Monoclinic Cu4Al2InBS8 from first principles

This crystal was derived from Cu2AlBS4 (I-4; itself a constructed crystal) by replacing 50% of the B by In in an ordered pattern.

The geometry is from HSE06 (VASP, 520 eV cutoff) under symmetry constraints. Values from r2SCAN (VASP) and the machine-learned potential PET-OMAD-S follow a separate relaxation.

Computing times, on virtual CPUs of a shared Intel Xeon server
Method | k-points | One run
HSE06 (VASP) | 2×2×2 | 7.6 min on 8 CPUs
r2SCAN (VASP) | 4×4×3 | 4.4 min on 6 CPUs
TPSS (VASP) | 4×4×3 | 4.4 min on 8 CPUs
rMS-RPBEl (VASP) | 4×4×3 | 43 min on 2 CPUs
B3PW91 (VASP) | 2×2×2 | 2.5 min on 8 CPUs
PET-OMAD-S | n/a | under 1 s on 1 CPU
One run is the wall time to compute the 16-atom cell from scratch, at fixed geometry with those k-points, plus any analysis of its bands, orbitals and charges, which differs between methods. Semilocal runs correct the energies, forces and stresses of HSE06 (VASP) for a coarse k-mesh, and a single run's time leaves them out.

The formation energy's elemental references include the S8 molecule. Optical values are for the mean permittivity over polarisations, from direct transitions, broadened by 0.1 eV or more, and lack excitons, local fields and phonons. They have a k-mesh of their own (6×6×4), which can leave them a few per cent off. For HSE06 they come from its own bands, often on a coarser mesh. The onset of absorption is not the band gap. In tests on known crystals, it was typically 23% too low in PBEsol and 8% too low in r2SCAN, but 9% too high with the hybrid HSE06. In tests on transparent crystals, the index at 589 nm was typically 11% too high in PBEsol and 6% too high in r2SCAN, and 3 or 4% off with the hybrid HSE06. The HSE06 k-mesh is coarse, which can put its gap about 0.1 eV off.

Property | HSE06 | r2SCAN | PET-OMAD-S
Band gap (eV) | 2.69 | 1.79 | n/a
Formation energy (eV/atom) | −0.712 | −0.721 | −0.609
Volume per atom (Å³) | 18.15 | 17.88 | 17.51
Onset of strong absorption (10 per μm), in eV | 3.71 | 2.76 | n/a
Reflectance at 589 nm (%) | 18.5 | 24.7 | n/a

In HSE06 the gap is direct in this ordered cell; the valence edge is mainly Cu d and S p.

At 0 K, PET-OMAD-S finds no imaginary vibration in a supercell of 64 atoms. Its HSE06 energy of mixing from Cu2AlBS4 and Cu2AlInS4 in the I-4 structure is +40 meV/atom.

The crystal is monoclinic (C2). Its primitive cell in extended XYZ format, in Å:
16
Lattice="-2.6537 -2.64 5.1508 2.6537 2.64 5.1508 -5.3391 5.3118 0" pbc="T T T"
In -2.662 0.008 7.721
B -5.331 2.664 2.631
Al -5.201 5.24 5.162
Al -0.154 5.368 5.162
S -1.423 1.328 1.105
S -3.844 4.173 6.646
S -1.436 4.049 3.923
S -6.423 3.848 3.768
S -1.247 1.327 6.255
S -4.165 3.794 1.495
S -3.918 6.559 3.923
S -4.239 1.48 3.768
Cu -7.843 2.651 5.17
Cu -2.819 2.677 5.17
Cu -2.662 0.008 2.586
Cu -5.331 2.664 7.628